Relaxed structures: P2/c ZnWO4(010) on I-42d CuGaSe2(101)

3 cells of ZnWO4(010) on 2 of CuGaSe2(101), with [101] along [11-1]; the film is strained by +3.9% and −2.9% in the plane and −0.3% along its normal. The learned potential PET-MAD placed the film on the substrate, for up to three pairs of terminations. DFT then relaxed up to 6 Å on each side of the interface, with the rest of the substrate held and the rest of the film rigid, and the same atoms of each slab alone.

The interface (20 Cu, 20 Ga, 96 O, 40 Se, 24 W and 24 Zn atoms), relaxed in r2SCAN+rVV10:
224
Lattice="-2.7971 6.1885 0 -8.3915 -6.1885 0 0 0 60.48" pbc="T T F"
Se -9.774 -0.883 6.74
Se -4.179 -0.883 6.74
Se -7.077 -3.274 7.751
Se -4.28 2.914 7.751
Ga -8.784 0.838 7.928
Ga -3.19 0.838 7.928
Ga -5.606 -1.532 8.525
Ga -2.809 4.657 8.525
Se -6.907 0.423 9.304
Se -1.313 0.423 9.304
Cu -8.279 -3.852 9.744
Cu -5.482 2.336 9.744
Se -9.787 -2.083 10.441
Se -4.193 -2.083 10.441
Cu -8.424 -0.21 11.057
Cu -2.83 -0.21 11.057
Se -6.998 -4.522 11.675
Se -4.201 1.666 11.675
Ga -5.594 -2.662 12.316
Ga -2.797 3.527 12.316
Se -7.014 -0.798 12.94
Se -1.42 -0.798 12.94
Ga -8.392 -5.124 13.564
Ga -5.594 1.065 13.564
Se -6.993 2.938 14.207
Se -1.399 2.938 14.207
Cu -8.392 -1.397 14.811
Cu -2.797 -1.397 14.811
Se -9.768 0.466 15.435
Se -4.174 0.466 15.435
Cu -5.594 -3.859 16.059
Cu -2.797 2.329 16.059
Se -6.993 -2.006 16.663
Se -4.196 4.183 16.663
Ga -5.594 -0.133 17.306
Ga -2.797 6.055 17.306
Se -7.014 1.73 17.93
Se -1.42 1.73 17.93
Ga -8.392 -2.595 18.554
Ga -5.594 3.593 18.554
Se -9.79 -0.722 19.197
Se -4.196 -0.722 19.197
Cu -8.392 1.131 19.802
Cu -2.797 1.131 19.802
Se -6.971 -3.194 20.425
Se -4.174 2.994 20.425
Cu -5.594 -1.331 21.049
Cu -2.797 4.858 21.049
Se -6.993 0.523 21.654
Se -1.399 0.523 21.654
Ga -8.392 -3.793 22.297
Ga -5.594 2.396 22.297
Se -9.812 -1.93 22.921
Se -4.217 -1.93 22.921
Ga -8.392 -0.066 23.544
Ga -2.797 -0.066 23.544
Se -6.993 -4.382 24.187
Se -4.196 1.806 24.187
Cu -5.594 -2.529 24.792
Cu -2.797 3.66 24.792
Se -6.971 -0.665 25.416
Se -1.377 -0.665 25.416
Cu -8.413 -4.979 26.018
Cu -5.572 1.171 26.054
Se -6.972 3.043 26.611
Se -1.394 3.074 26.638
Ga -2.754 -1.327 27.319
Ga -8.419 -1.224 27.264
Se -4.15 0.585 27.894
Se -9.784 0.671 27.859
Ga -5.584 -3.605 28.514
Ga -2.731 2.453 28.555
Se -6.964 -1.693 29.137
Se -4.202 4.237 29.259
Cu -0.221 0.076 29.384
Cu -5.833 0.434 29.48
Se -1.51 1.691 30.446
Se -7.376 1.852 30.512
Cu -8.277 -2.889 30.58
Cu -5.118 2.6 30.804
O -3.667 2.744 32.337
O -5.268 -1.414 32.4
O -7.767 -2.813 32.485
O -1.309 -0.739 32.478
O -9.93 0.595 32.462
O -5.758 1.318 32.631
Zn -2.377 1.034 32.76
Zn -7.049 3.043 32.795
Zn -8.866 -1.08 32.973
W -3.809 4.079 33.529
W -7.467 -4.246 33.571
W -5.552 -0.139 33.592
O -10.317 -1.911 33.91
O -5.611 -3.908 33.998
O -7.429 -0.342 33.994
O -3.687 0.197 33.99
O -0.937 1.69 33.96
O -5.646 3.776 34
O -7.971 -2.891 35.195
O -5.131 -1.352 35.23
O -1.41 -0.85 35.226
O -9.804 0.7 35.19
O -3.282 2.737 35.174
O -6.085 1.236 35.283
W -3.252 -1.083 35.623
W -7.908 0.999 35.619
W -1.435 3.013 35.588
Zn -6.572 -2.114 36.445
Zn -2.797 6.135 36.448
Zn -4.664 2.022 36.459
O -5.382 -3.833 36.745
O -10.041 -1.795 36.701
O -7.763 -0.398 36.734
O -3.486 0.286 36.746
O -1.207 1.654 36.723
O -5.868 3.728 36.749
O -7.691 -2.808 38.131
O -5.404 -1.428 38.134
O -1.164 -0.745 38.131
O -10.066 0.635 38.134
O -5.826 1.318 38.131
O -3.539 2.698 38.134
Zn -8.881 -1.087 38.409
Zn -2.354 0.976 38.409
Zn -7.016 3.038 38.409
W -7.482 -4.18 39.264
W -5.617 -0.054 39.264
W -3.752 4.072 39.264
O -5.619 -3.92 39.654
O -10.281 -1.858 39.654
O -7.481 -0.317 39.654
O -3.754 0.205 39.654
O -0.954 1.745 39.654
O -5.617 3.808 39.654
O -7.95 -2.891 40.883
O -5.15 -1.351 40.883
O -1.423 -0.829 40.883
O -9.812 0.712 40.883
O -6.085 1.234 40.883
O -3.285 2.775 40.883
W -3.287 -1.089 41.273
W -7.949 0.974 41.273
W -1.422 3.037 41.273
Zn -6.549 -2.119 42.127
Zn -4.684 2.006 42.127
Zn -2.82 6.132 42.127
O -5.359 -3.84 42.403
O -10.021 -1.777 42.403
O -7.736 -0.398 42.404
O -3.494 0.285 42.403
O -1.209 1.665 42.404
O -5.871 3.727 42.404
O -7.691 -2.808 43.803
O -5.404 -1.428 43.806
O -1.164 -0.745 43.803
O -10.066 0.635 43.806
O -5.826 1.318 43.803
O -3.539 2.698 43.806
Zn -8.881 -1.087 44.082
Zn -2.354 0.976 44.082
Zn -7.016 3.038 44.082
W -7.482 -4.18 44.936
W -5.617 -0.054 44.936
W -3.752 4.072 44.936
O -5.619 -3.92 45.326
O -10.281 -1.858 45.326
O -7.481 -0.317 45.326
O -3.754 0.205 45.326
O -0.954 1.745 45.326
O -5.617 3.808 45.326
O -7.95 -2.891 46.556
O -5.15 -1.351 46.556
O -1.423 -0.829 46.556
O -9.812 0.712 46.556
O -6.085 1.234 46.556
O -3.285 2.775 46.556
W -3.287 -1.089 46.945
W -7.949 0.974 46.945
W -1.422 3.037 46.945
Zn -6.549 -2.119 47.799
Zn -4.684 2.006 47.799
Zn -2.82 6.132 47.799
O -5.359 -3.84 48.076
O -10.021 -1.777 48.076
O -7.736 -0.398 48.076
O -3.494 0.285 48.076
O -1.209 1.665 48.076
O -5.871 3.727 48.076
O -7.69 -2.807 49.459
O -5.407 -1.43 49.461
O -1.163 -0.744 49.459
O -10.069 0.633 49.461
O -5.825 1.319 49.459
O -3.542 2.696 49.461
Zn -8.881 -1.087 49.769
Zn -2.354 0.976 49.769
Zn -7.016 3.039 49.769
W -7.48 -4.18 50.577
W -5.615 -0.055 50.577
W -3.75 4.071 50.577
O -5.637 -3.911 50.998
O -10.299 -1.848 50.998
O -7.464 -0.326 50.997
O -3.773 0.215 50.998
O -0.937 1.737 50.997
O -5.599 3.8 50.997
O -7.98 -2.854 52.204
O -5.117 -1.388 52.204
O -1.453 -0.792 52.204
O -9.779 0.675 52.204
O -6.115 1.271 52.204
O -3.252 2.738 52.204
W -3.285 -1.094 52.689
W -7.947 0.969 52.689
W -1.42 3.031 52.689
Zn -6.546 -2.124 53.245
Zn -4.681 2.002 53.245
Zn -2.817 6.128 53.245
O -5.526 -3.833 53.741
O -10.188 -1.77 53.741
O -7.567 -0.415 53.743
O -3.661 0.293 53.741
O -1.041 1.648 53.743
O -5.703 3.711 53.743

The strained slab of P2/c ZnWO4(010) alone (96 O, 24 W and 24 Zn atoms), relaxed in r2SCAN+rVV10:
144
Lattice="-2.7971 6.1885 0 -8.3915 -6.1885 0 0 0 34.56" pbc="T T F"
O -7.849 -2.789 6.634
O -5.242 -1.423 6.633
O -1.322 -0.727 6.634
O -9.903 0.639 6.634
O -5.984 1.337 6.634
O -3.376 2.702 6.634
Zn -8.874 -1.077 7.134
Zn -2.348 0.986 7.134
Zn -7.011 3.051 7.134
W -7.478 -4.17 7.694
W -5.614 -0.044 7.694
W -3.749 4.081 7.694
O -5.646 -3.869 8.177
O -10.308 -1.806 8.176
O -7.445 -0.341 8.177
O -3.781 0.257 8.177
O -0.918 1.721 8.177
O -5.58 3.784 8.177
O -7.964 -2.862 9.38
O -5.13 -1.343 9.38
O -1.437 -0.799 9.38
O -9.793 0.72 9.381
O -6.099 1.264 9.38
O -3.266 2.783 9.38
W -3.282 -1.069 9.801
W -7.944 0.994 9.801
W -1.417 3.056 9.801
Zn -6.547 -2.1 10.615
Zn -4.682 2.026 10.615
Zn -2.817 6.151 10.615
O -5.362 -3.824 10.92
O -10.024 -1.761 10.92
O -7.732 -0.379 10.92
O -3.498 0.302 10.92
O -1.205 1.684 10.92
O -5.867 3.747 10.92
O -7.689 -2.79 12.308
O -5.403 -1.41 12.311
O -1.163 -0.727 12.308
O -10.065 0.653 12.311
O -5.825 1.336 12.308
O -3.538 2.716 12.311
Zn -8.879 -1.069 12.586
Zn -2.353 0.994 12.586
Zn -7.015 3.056 12.586
W -7.48 -4.162 13.44
W -5.616 -0.036 13.44
W -3.751 4.09 13.44
O -5.618 -3.903 13.831
O -10.28 -1.84 13.831
O -7.48 -0.299 13.83
O -3.753 0.223 13.831
O -0.953 1.763 13.83
O -5.615 3.826 13.83
O -7.948 -2.874 15.06
O -5.149 -1.333 15.06
O -1.421 -0.811 15.06
O -9.81 0.73 15.06
O -6.083 1.252 15.06
O -3.284 2.793 15.06
W -3.286 -1.071 15.45
W -7.947 0.992 15.45
W -1.421 3.055 15.45
Zn -6.548 -2.101 16.303
Zn -4.683 2.024 16.303
Zn -2.818 6.15 16.303
O -5.358 -3.822 16.58
O -10.02 -1.76 16.58
O -7.734 -0.38 16.581
O -3.493 0.303 16.58
O -1.208 1.682 16.581
O -5.87 3.745 16.581
O -7.689 -2.79 17.98
O -5.403 -1.41 17.983
O -1.163 -0.727 17.98
O -10.065 0.653 17.983
O -5.825 1.336 17.98
O -3.538 2.716 17.983
Zn -8.879 -1.069 18.258
Zn -2.353 0.994 18.258
Zn -7.015 3.056 18.258
W -7.48 -4.162 19.113
W -5.616 -0.036 19.113
W -3.751 4.09 19.113
O -5.618 -3.903 19.503
O -10.28 -1.84 19.503
O -7.48 -0.299 19.503
O -3.753 0.223 19.503
O -0.953 1.763 19.503
O -5.615 3.826 19.503
O -7.948 -2.874 20.732
O -5.149 -1.333 20.733
O -1.421 -0.811 20.732
O -9.81 0.73 20.733
O -6.083 1.252 20.732
O -3.284 2.793 20.733
W -3.286 -1.071 21.122
W -7.947 0.992 21.122
W -1.421 3.055 21.122
Zn -6.548 -2.101 21.976
Zn -4.683 2.024 21.976
Zn -2.818 6.15 21.976
O -5.358 -3.822 22.252
O -10.02 -1.76 22.252
O -7.734 -0.38 22.253
O -3.493 0.303 22.252
O -1.208 1.682 22.253
O -5.87 3.745 22.253
O -7.689 -2.789 23.635
O -5.405 -1.412 23.638
O -1.162 -0.726 23.635
O -10.067 0.651 23.638
O -5.824 1.337 23.635
O -3.541 2.714 23.638
Zn -8.879 -1.069 23.945
Zn -2.353 0.994 23.945
Zn -7.014 3.056 23.945
W -7.478 -4.162 24.754
W -5.614 -0.037 24.754
W -3.749 4.089 24.754
O -5.636 -3.893 25.175
O -10.298 -1.83 25.175
O -7.462 -0.308 25.174
O -3.771 0.233 25.175
O -0.935 1.755 25.174
O -5.598 3.817 25.174
O -7.978 -2.837 26.381
O -5.116 -1.37 26.381
O -1.452 -0.774 26.381
O -9.777 0.693 26.381
O -6.114 1.289 26.381
O -3.251 2.755 26.381
W -3.283 -1.076 26.865
W -7.945 0.987 26.865
W -1.418 3.049 26.865
Zn -6.545 -2.106 27.422
Zn -4.68 2.02 27.422
Zn -2.815 6.146 27.422
O -5.524 -3.815 27.918
O -10.186 -1.752 27.918
O -7.566 -0.397 27.92
O -3.66 0.311 27.918
O -1.039 1.666 27.92
O -5.701 3.728 27.92

The interface (20 Cu, 20 Ga, 96 O, 40 Se, 24 W and 24 Zn atoms), relaxed in r2SCAN+rVV10:
224
Lattice="-2.7971 6.1885 0 -8.3915 -6.1885 0 0 0 60.48" pbc="T T F"
Se -7.374 1.667 6.777
Se -1.78 1.667 6.777
Cu -8.472 -5.806 7.467
Cu -5.675 0.382 7.467
Cu -8.714 -3.24 8.063
Cu -5.917 2.949 8.063
Se -9.686 -0.962 8.36
Se -4.092 -0.962 8.36
Ga -8.307 1.01 8.868
Ga -2.712 1.01 8.868
Se -6.971 -3.348 9.613
Se -4.174 2.841 9.613
Ga -5.59 -1.436 10.21
Ga -2.793 4.752 10.21
Se -6.996 0.419 10.848
Se -1.402 0.419 10.848
Cu -8.397 -3.923 11.452
Cu -5.6 2.265 11.452
Se -9.768 -2.063 12.075
Se -4.174 -2.063 12.075
Cu -8.392 -0.199 12.699
Cu -2.797 -0.199 12.699
Se -6.993 -4.535 13.304
Se -4.196 1.654 13.304
Ga -5.594 -2.662 13.947
Ga -2.797 3.527 13.947
Se -7.014 -0.798 14.57
Se -1.42 -0.798 14.57
Ga -8.392 -5.124 15.194
Ga -5.594 1.065 15.194
Se -6.993 2.938 15.837
Se -1.399 2.938 15.837
Cu -8.392 -1.397 16.442
Cu -2.797 -1.397 16.442
Se -9.768 0.466 17.066
Se -4.174 0.466 17.066
Cu -5.594 -3.859 17.689
Cu -2.797 2.329 17.689
Se -6.993 -2.006 18.294
Se -4.196 4.183 18.294
Ga -5.594 -0.133 18.937
Ga -2.797 6.055 18.937
Se -7.014 1.73 19.561
Se -1.42 1.73 19.561
Ga -8.392 -2.595 20.184
Ga -5.594 3.593 20.184
Se -9.79 -0.722 20.828
Se -4.196 -0.722 20.828
Cu -8.392 1.131 21.432
Cu -2.797 1.131 21.432
Se -6.971 -3.194 22.056
Se -4.174 2.994 22.056
Cu -5.594 -1.331 22.68
Cu -2.797 4.858 22.68
Se -6.993 0.523 23.284
Se -1.399 0.523 23.284
Ga -8.392 -3.793 23.927
Ga -5.594 2.396 23.927
Se -9.812 -1.93 24.551
Se -4.217 -1.93 24.551
Ga -8.392 -0.066 25.175
Ga -2.797 -0.066 25.175
Se -6.972 -4.38 25.811
Se -4.197 1.803 25.824
Cu -2.793 3.651 26.418
Cu -5.568 -2.524 26.481
Se -7.024 -0.66 27.047
Se -1.363 -0.673 27.041
Cu -8.276 -5.068 27.696
Cu -5.526 1.105 27.696
Se -9.611 -3.083 28.142
Se -7.001 2.915 28.331
Ga -2.805 -1.379 28.875
Ga -8.554 -1.026 28.942
Se -4.169 0.469 29.562
Ga -2.933 2.438 29.575
Se -9.979 0.725 29.781
Ga -5.782 -3.539 30.187
Se -6.758 -1.414 30.433
Se -4.073 4.166 30.629
O -5.45 -3.4 32.092
O -1.313 2.385 32.356
O -3.433 -1.675 32.454
O -10.351 -1.053 32.476
O -3.883 1.088 32.489
O -8.01 0.234 32.569
Zn -4.943 2.868 32.741
Zn -8.626 -5.533 32.838
Zn -6.821 -1.356 32.838
W -10.043 -2.459 33.495
W -3.562 -0.292 33.537
W -8.143 1.675 33.531
O -7.235 -4.689 33.89
O -1.675 -0.097 33.896
O -6.302 1.996 33.918
O -8.192 -2.152 33.951
O -5.436 -0.621 33.981
O -3.496 3.463 33.957
O -5.848 -3.151 35.105
O -3.038 -1.643 35.182
O -10.518 -1.121 35.166
O -7.709 0.436 35.198
O -3.999 0.933 35.218
O -1.172 2.458 35.163
W -7.711 -3.438 35.554
W -5.851 0.674 35.592
W -3.981 4.796 35.562
Zn -4.448 -2.413 36.396
Zn -9.124 -0.369 36.404
Zn -2.576 1.712 36.421
O -7.476 -4.816 36.664
O -7.92 -2.075 36.687
O -5.643 -0.691 36.721
O -1.379 -0.006 36.679
O -6.066 2.066 36.696
O -3.765 3.435 36.699
O -5.59 -3.105 38.089
O -3.303 -1.725 38.092
O -10.252 -1.042 38.089
O -7.965 0.338 38.092
O -3.725 1.021 38.089
O -1.439 2.401 38.092
Zn -8.645 -5.51 38.367
Zn -6.78 -1.385 38.367
Zn -4.915 2.741 38.367
W -10.043 -2.414 39.221
W -3.516 -0.351 39.221
W -8.178 1.711 39.221
O -7.245 -4.74 39.612
O -8.18 -2.155 39.612
O -5.38 -0.615 39.612
O -1.653 -0.092 39.612
O -6.316 1.971 39.612
O -3.516 3.511 39.612
O -5.849 -3.189 40.841
O -3.049 -1.648 40.842
O -10.511 -1.126 40.841
O -7.711 0.415 40.842
O -3.984 0.937 40.841
O -1.184 2.478 40.842
W -7.713 -3.449 41.231
W -5.848 0.677 41.231
W -3.983 4.803 41.231
Zn -4.448 -2.417 42.085
Zn -9.11 -0.354 42.085
Zn -2.583 1.709 42.085
O -7.5 -4.821 42.362
O -7.92 -2.075 42.362
O -5.635 -0.696 42.362
O -1.394 -0.012 42.362
O -6.056 2.051 42.362
O -3.77 3.43 42.362
O -5.59 -3.105 43.761
O -3.303 -1.725 43.764
O -10.252 -1.042 43.761
O -7.965 0.338 43.764
O -3.725 1.021 43.761
O -1.439 2.401 43.764
Zn -8.645 -5.51 44.04
Zn -6.78 -1.385 44.04
Zn -4.915 2.741 44.04
W -10.043 -2.414 44.894
W -3.516 -0.351 44.894
W -8.178 1.711 44.894
O -7.245 -4.74 45.284
O -8.18 -2.155 45.284
O -5.38 -0.615 45.284
O -1.653 -0.092 45.284
O -6.316 1.971 45.284
O -3.516 3.511 45.284
O -5.849 -3.189 46.514
O -3.049 -1.648 46.514
O -10.511 -1.126 46.514
O -7.711 0.415 46.514
O -3.984 0.937 46.514
O -1.184 2.478 46.514
W -7.713 -3.449 46.903
W -5.848 0.677 46.903
W -3.983 4.803 46.903
Zn -4.448 -2.417 47.757
Zn -9.11 -0.354 47.757
Zn -2.583 1.709 47.757
O -7.5 -4.821 48.034
O -7.92 -2.075 48.034
O -5.635 -0.696 48.034
O -1.394 -0.012 48.034
O -6.056 2.051 48.034
O -3.77 3.43 48.034
O -5.589 -3.104 49.417
O -3.306 -1.727 49.419
O -10.251 -1.042 49.417
O -7.968 0.336 49.419
O -3.724 1.021 49.417
O -1.441 2.399 49.419
Zn -8.645 -5.51 49.727
Zn -6.78 -1.385 49.727
Zn -4.915 2.741 49.727
W -10.041 -2.415 50.535
W -3.514 -0.352 50.535
W -8.176 1.711 50.535
O -7.228 -4.749 50.956
O -8.198 -2.145 50.956
O -5.363 -0.624 50.956
O -1.672 -0.082 50.956
O -6.334 1.981 50.956
O -3.498 3.502 50.956
O -5.879 -3.152 52.162
O -3.016 -1.685 52.162
O -10.541 -1.089 52.162
O -7.678 0.377 52.162
O -4.014 0.974 52.162
O -1.151 2.44 52.162
W -7.71 -3.454 52.647
W -5.846 0.671 52.647
W -3.981 4.797 52.647
Zn -4.445 -2.421 53.203
Zn -9.107 -0.358 53.203
Zn -2.58 1.705 53.203
O -7.331 -4.838 53.701
O -8.087 -2.067 53.699
O -5.467 -0.712 53.701
O -1.56 -0.004 53.699
O -6.222 2.058 53.699
O -3.602 3.413 53.701
